Relaxed crystal structures

EuMg3SiN4 (I41/a), relaxed in r2SCAN:
{"group": "I4_1/a", "origin": 2, "cell": {"a": 11.493, "c": 13.536}, "sites": [["Eu", "16f", 0.2291, 0.0127, 0.4116], ["Mg", "16f", -0.003, 0.1146, 0.321], ["Mg", "16f", 0.0185, 0.089, 0.0603], ["Mg", "16f", 0.0278, 0.0949, 0.5616], ["Si", "16f", 0.0382, 0.0711, 0.8045], ["N", "16f", 0.04, 0.4006, 0.9151], ["N", "16f", 0.053, 0.4257, 0.6994], ["N", "16f", 0.0828, 0.4238, 0.1853], ["N", "16f", 0.0954, 0.4163, 0.4511]]}

MgSiO3 (I41/a), relaxed in r2SCAN:
{"group": "I4_1/a", "origin": 2, "cell": {"a": 11.517, "c": 11.421}, "sites": [["Mg", "16f", 0.1286, 0.0135, 0.7336], ["Mg", "8e", 0, 0.25, 0.377], ["Mg", "8d", 0, 0, 0.5], ["Si", "8c", 0, 0, 0], ["Si", "4b", 0, 0.25, 0.625], ["Si", "4a", 0, 0.25, 0.125], ["Si", "16f", 0.1253, 0.0106, 0.2442], ["O", "16f", 0.0261, 0.0589, 0.3322], ["O", "16f", 0.044, -0.0452, 0.1396], ["O", "16f", 0.2234, 0.1064, 0.1945], ["O", "16f", 0.2128, -0.0849, 0.2985], ["O", "16f", -0.063, 0.1629, 0.5315], ["O", "16f", -0.1026, 0.2138, 0.217]]}

Mg2Ti3N5 (I41/a), relaxed in r2SCAN:
{"group": "I4_1/a", "origin": 1, "cell": {"a": 9.482, "c": 8.542}, "sites": [["Mg", "16f", 0.2997, 0.1008, -0.0027], ["Ti", "16f", 0.2006, 0.399, 0.0026], ["Ti", "4a", 0, 0, 0], ["Ti", "4b", 0, 0, 0.5], ["N", "16f", 0.1002, 0.1996, -0.009], ["N", "16f", 0.4015, 0.3047, 0.006], ["N", "8e", 0, 0, 0.2484]]}

Mg2V3N5 (P-1), relaxed in r2SCAN:
{"group": "P-1", "cell": {"a": 7.822, "b": 7.828, "c": 7.847, "alpha": 106.61, "beta": 115.8, "gamma": 106.05}, "sites": [["Mg", "2i", 0.0166, 0.4433, 0.1759], ["Mg", "2i", 0.1682, 0.1449, 0.2229], ["Mg", "2i", 0.2262, 0.0471, 0.5737], ["Mg", "2i", 0.4288, 0.653, 0.9843], ["V", "2i", 0.098, 0.3594, 0.5379], ["V", "2i", 0.1328, 0.2511, 0.8885], ["V", "2i", 0.2748, 0.9488, 0.9218], ["V", "2i", 0.2953, 0.8139, 0.2647], ["V", "2i", 0.397, 0.7425, 0.6421], ["V", "2i", 0.4772, 0.5542, 0.3377], ["N", "2i", 0.0367, 0.9472, 0.6851], ["N", "2i", 0.0899, 0.8508, 0.0378], ["N", "2i", 0.1234, 0.7481, 0.3662], ["N", "2i", 0.1788, 0.6555, 0.7139], ["N", "2i", 0.2301, 0.558, 0.0872], ["N", "2i", 0.2755, 0.4528, 0.4282], ["N", "2i", 0.318, 0.3517, 0.7645], ["N", "2i", 0.3759, 0.2507, 0.127], ["N", "2i", 0.442, 0.1525, 0.4817], ["N", "2i", 0.4812, 0.04, 0.8288]]}

Mg2V3N5 (P-1), no spin, relaxed in r2SCAN:
{"group": "P-1", "cell": {"a": 7.746, "b": 7.808, "c": 7.747, "alpha": 106.59, "beta": 115.01, "gamma": 106.63}, "sites": [["Mg", "2i", 0.0236, 0.4447, 0.1751], ["Mg", "2i", 0.1665, 0.1432, 0.2191], ["Mg", "2i", 0.2227, 0.0512, 0.5693], ["Mg", "2i", 0.4341, 0.655, 0.987], ["V", "2i", 0.0809, 0.3641, 0.5423], ["V", "2i", 0.139, 0.2723, 0.8934], ["V", "2i", 0.2632, 0.9244, 0.8886], ["V", "2i", 0.3024, 0.8225, 0.2681], ["V", "2i", 0.3984, 0.7453, 0.6427], ["V", "2i", 0.4763, 0.5528, 0.3333], ["N", "2i", 0.0398, 0.9491, 0.6858], ["N", "2i", 0.0838, 0.8477, 0.0328], ["N", "2i", 0.1231, 0.7443, 0.3731], ["N", "2i", 0.1785, 0.6509, 0.7249], ["N", "2i", 0.2273, 0.5532, 0.0818], ["N", "2i", 0.2801, 0.4537, 0.4301], ["N", "2i", 0.322, 0.3533, 0.7705], ["N", "2i", 0.3765, 0.2503, 0.1261], ["N", "2i", 0.4335, 0.1507, 0.4769], ["N", "2i", 0.4784, 0.0391, 0.8264]]}

Mg3Ti4Nb2N9 (I41/a), relaxed in r2SCAN:
{"group": "I4_1/a", "origin": 1, "cell": {"a": 12.878, "c": 8.564}, "sites": [["Mg", "8e", 0, 0, 0.2554], ["Mg", "16f", 0.3345, 0.1691, 0.0033], ["Nb", "16f", 0.1656, 0.0014, -0.001], ["Ti", "16f", 0.1701, 0.3334, -0.0009], ["Ti", "16f", 0.4986, 0.3361, -0.0005], ["N", "4a", 0, 0, 0], ["N", "4b", 0, 0, 0.5], ["N", "16f", 0.1672, 0.1705, -0.002], ["N", "16f", 0.3342, -0.0021, 0.0037], ["N", "16f", 0.333, 0.3365, 0.0039], ["N", "16f", 0.503, 0.1687, 0.002]]}

Mg3Ti4V2N9 (I41/a), relaxed in r2SCAN:
{"group": "I4_1/a", "origin": 1, "cell": {"a": 12.675, "c": 8.498}, "sites": [["Mg", "8e", 0, 0, 0.2496], ["Mg", "16f", 0.3341, 0.1668, 0], ["V", "16f", 0.1627, 0.0017, -0.0021], ["Ti", "16f", 0.1622, 0.3319, 0.0053], ["Ti", "16f", 0.5001, 0.3311, -0.005], ["N", "4a", 0, 0, 0], ["N", "4b", 0, 0, 0.5], ["N", "16f", 0.1643, 0.1681, -0.003], ["N", "16f", 0.3305, -0.0029, 0.0034], ["N", "16f", 0.3338, 0.3383, 0.0056], ["N", "16f", 0.5044, 0.1708, 0.0032]]}

Mg3Ti4V2N9 (I41/a), no spin, relaxed in r2SCAN:
{"group": "I4_1/a", "origin": 1, "cell": {"a": 12.621, "c": 8.439}, "sites": [["Mg", "8e", 0, 0, 0.2503], ["Mg", "16f", 0.3342, 0.1673, 0.0004], ["V", "16f", 0.1628, 0.0012, -0.0056], ["Ti", "16f", 0.1651, 0.333, 0.0055], ["Ti", "16f", 0.4995, 0.3322, -0.0053], ["N", "4a", 0, 0, 0], ["N", "4b", 0, 0, 0.5], ["N", "16f", 0.1634, 0.1659, -0.0011], ["N", "16f", 0.3301, -0.0015, -0.0003], ["N", "16f", 0.3328, 0.337, 0.005], ["N", "16f", 0.5039, 0.1693, -0.0004]]}

Mg6Ti8Nb4N17 (I41/a), relaxed in r2SCAN:
{"group": "I4_1/a", "origin": 1, "cell": {"a": 12.893, "c": 8.541}, "sites": [["Mg", "8e", 0, 0, 0.2536], ["Mg", "16f", 0.3353, 0.1696, 0.0031], ["Nb", "16f", 0.1719, 0.0011, -0.0022], ["Ti", "16f", 0.1659, 0.3308, -0.0019], ["Ti", "16f", 0.5005, 0.3325, -0.0011], ["N", "4b", 0, 0, 0.5], ["N", "16f", 0.1677, 0.1686, -0.0028], ["N", "16f", 0.3366, -0.0018, 0.0046], ["N", "16f", 0.3339, 0.3383, 0.0047], ["N", "16f", 0.503, 0.1705, 0.0029]]}

Mg6Ti8Nb4N17 (I41/a), no spin, relaxed in r2SCAN:
{"group": "I4_1/a", "origin": 1, "cell": {"a": 12.93, "c": 8.533}, "sites": [["Mg", "8e", 0, 0, 0.2579], ["Mg", "16f", 0.3341, 0.1688, 0.0038], ["Nb", "16f", 0.1677, 0.0016, -0.0052], ["Ti", "16f", 0.1663, 0.3304, -0.0032], ["Ti", "16f", 0.5, 0.3234, -0.0043], ["N", "4a", 0, 0, 0], ["N", "16f", 0.1672, 0.1697, -0.0025], ["N", "16f", 0.3365, -0.0012, 0.0068], ["N", "16f", 0.3345, 0.3387, 0.0031], ["N", "16f", 0.5032, 0.1687, 0.0036]]}

Mg2Ti2NbN5 (I41/a), relaxed in r2SCAN:
{"group": "I4_1/a", "origin": 1, "cell": {"a": 9.562, "c": 8.619}, "sites": [["Mg", "16f", 0.2979, 0.1032, -0.0006], ["Ti", "16f", 0.1951, 0.3968, -0.0011], ["Nb", "4a", 0, 0, 0], ["Nb", "4b", 0, 0, 0.5], ["N", "16f", 0.0995, 0.2033, -0.0045], ["N", "16f", 0.3998, 0.3006, 0.0038], ["N", "8e", 0, 0, 0.251]]}

Mg3Ti6C2N7 (I41/a), relaxed in r2SCAN:
{"group": "I4_1/a", "origin": 1, "cell": {"a": 12.859, "c": 8.563}, "sites": [["Mg", "8e", 0, 0, 0.2507], ["Mg", "16f", 0.3339, 0.1686, -0.0007], ["Ti", "16f", 0.1667, 0.001, -0.0023], ["Ti", "16f", 0.1648, 0.3331, -0.0001], ["Ti", "16f", 0.5025, 0.3324, -0.0043], ["N", "4a", 0, 0, 0], ["N", "4b", 0, 0, 0.5], ["N", "16f", 0.1635, 0.1665, -0.0061], ["C", "16f", 0.3284, -0.0051, 0.0005], ["N", "16f", 0.3339, 0.3381, 0.0057], ["N", "16f", 0.5038, 0.1733, -0.0001]]}

Mg2Ti2NbN5 (I41/a), no spin, relaxed in r2SCAN:
{"group": "I4_1/a", "origin": 2, "cell": {"a": 13.582, "c": 8.617}, "sites": [["Mg", "16f", 0.0982, 0.3012, 0.0008], ["Mg", "16f", 0.2999, 0.3981, 0.0051], ["Nb", "16f", 0.2025, 0.1026, -0.0033], ["Ti", "16f", 0.4028, 0.2015, -0.0011], ["Ti", "8c", 0, 0, 0], ["Ti", "8d", 0, 0, 0.5], ["N", "16f", 0.0522, 0.146, -0.007], ["N", "16f", 0.1472, 0.4535, 0.0052], ["N", "16f", 0.252, 0.2493, 0.0022], ["N", "16f", 0.3516, 0.0524, -0.0039], ["N", "16f", 0.4527, 0.3495, -0.0043]]}

Mg3Ti4Mo2N9 (I41/a), relaxed in r2SCAN:
{"group": "I4_1/a", "origin": 1, "cell": {"a": 12.781, "c": 8.529}, "sites": [["Mg", "8e", 0, 0, 0.2504], ["Mg", "16f", 0.3364, 0.1718, 0.0043], ["Mo", "16f", 0.1723, 0.0025, -0.0166], ["Ti", "16f", 0.163, 0.3313, 0.0058], ["Ti", "16f", 0.5014, 0.3323, -0.0055], ["N", "4a", 0, 0, 0], ["N", "4b", 0, 0, 0.5], ["N", "16f", 0.1676, 0.1701, 0.0017], ["N", "16f", 0.3366, 0.0017, 0.0104], ["N", "16f", 0.3333, 0.3392, 0.0063], ["N", "16f", 0.5045, 0.1718, -0.0002]]}

Mg2Ti2NbN5 (I41/a), relaxed in r2SCAN:
{"group": "I4_1/a", "origin": 2, "cell": {"a": 13.575, "c": 8.6}, "sites": [["Mg", "16f", 0.0979, 0.3004, 0.0024], ["Mg", "16f", 0.2981, 0.4018, 0.0041], ["Ti", "16f", 0.2034, 0.1005, -0.0017], ["Ti", "16f", 0.4016, 0.202, -0.0003], ["Nb", "8c", 0, 0, 0], ["Nb", "8d", 0, 0, 0.5], ["N", "16f", 0.0538, 0.147, -0.006], ["N", "16f", 0.1489, 0.4548, 0.0075], ["N", "16f", 0.2509, 0.2486, 0.0013], ["N", "16f", 0.3489, 0.0537, 0.0005], ["N", "16f", 0.4503, 0.3482, -0.0025]]}

Mg2Ti2NbN5 (P63mc), relaxed in r2SCAN:
{"group": "P6_3mc", "cell": {"a": 3.009, "c": 25.289}, "sites": [["Nb", "2b", "1/3", "2/3", 0.5], ["N", "2b", "1/3", "2/3", 0.0516], ["Mg", "2a", 0, 0, 0.1034], ["N", "2b", "1/3", "2/3", 0.6575], ["Ti", "2b", "1/3", "2/3", 0.2019], ["N", "2a", 0, 0, 0.248], ["Mg", "2b", "1/3", "2/3", 0.7998], ["N", "2b", "1/3", "2/3", 0.3546], ["Ti", "2a", 0, 0, 0.3991], ["N", "2b", "1/3", "2/3", 0.9462]]}

Mg2Ti2NbN5 (Pnma), relaxed in r2SCAN:
{"group": "Pnma", "cell": {"a": 25.052, "b": 3.005, "c": 5.243}, "sites": [["Mg", "4c", 0.0489, 0.25, 0.0803], ["Mg", "4c", 0.3543, 0.25, 0.7409], ["Ti", "4c", 0.1482, 0.25, 0.7444], ["Ti", "4c", 0.4507, 0.25, 0.081], ["Nb", "4c", 0.2492, 0.25, 0.408], ["N", "4c", 0.0014, 0.25, 0.7327], ["N", "4c", 0.0969, 0.25, 0.4307], ["N", "4c", 0.1967, 0.25, 0.0692], ["N", "4c", 0.3039, 0.25, 0.0788], ["N", "4c", 0.3999, 0.25, 0.3933]]}

Mg2Ti3N5 (I41/a), relaxed in r2SCAN:
{"group": "I4_1/a", "origin": 2, "cell": {"a": 13.466, "c": 8.511}, "sites": [["Mg", "16f", 0.0991, 0.3007, 0.0017], ["Mg", "16f", 0.299, 0.4005, 0.0024], ["Ti", "16f", 0.1991, 0.0998, -0.0002], ["Ti", "16f", 0.4004, 0.2002, 0.0009], ["Ti", "8c", 0, 0, 0], ["Ti", "8d", 0, 0, 0.5], ["N", "16f", 0.0529, 0.1452, -0.0065], ["N", "16f", 0.1473, 0.4556, 0.0077], ["N", "16f", 0.2518, 0.2466, -0.0011], ["N", "16f", 0.3518, 0.0525, 0.0033], ["N", "16f", 0.4525, 0.3497, -0.0042]]}

Mg2Ti3N5 (P-1), relaxed in r2SCAN:
{"group": "P-1", "cell": {"a": 5.241, "b": 5.198, "c": 7.97, "alpha": 77.39, "beta": 70.53, "gamma": 99.51}, "sites": [["Ti", "1a", 0, 0, 0], ["Ti", "1g", 0, 0.5, 0.5], ["Ti", "2i", 0.8024, 0.3995, 0.1981], ["Ti", "2i", 0.5992, 0.8018, 0.3992], ["Mg", "2i", 0.4028, 0.7012, 0.0978], ["Mg", "2i", 0.2028, 0.1018, 0.2978], ["N", "2i", 0.1851, 0.3486, 0.0465], ["N", "2i", 0.6154, 0.0516, 0.1535], ["N", "2i", -0.0106, 0.7436, 0.2531], ["N", "2i", 0.4025, 0.4528, 0.3566], ["N", "2i", 0.7943, 0.1581, 0.4483]]}
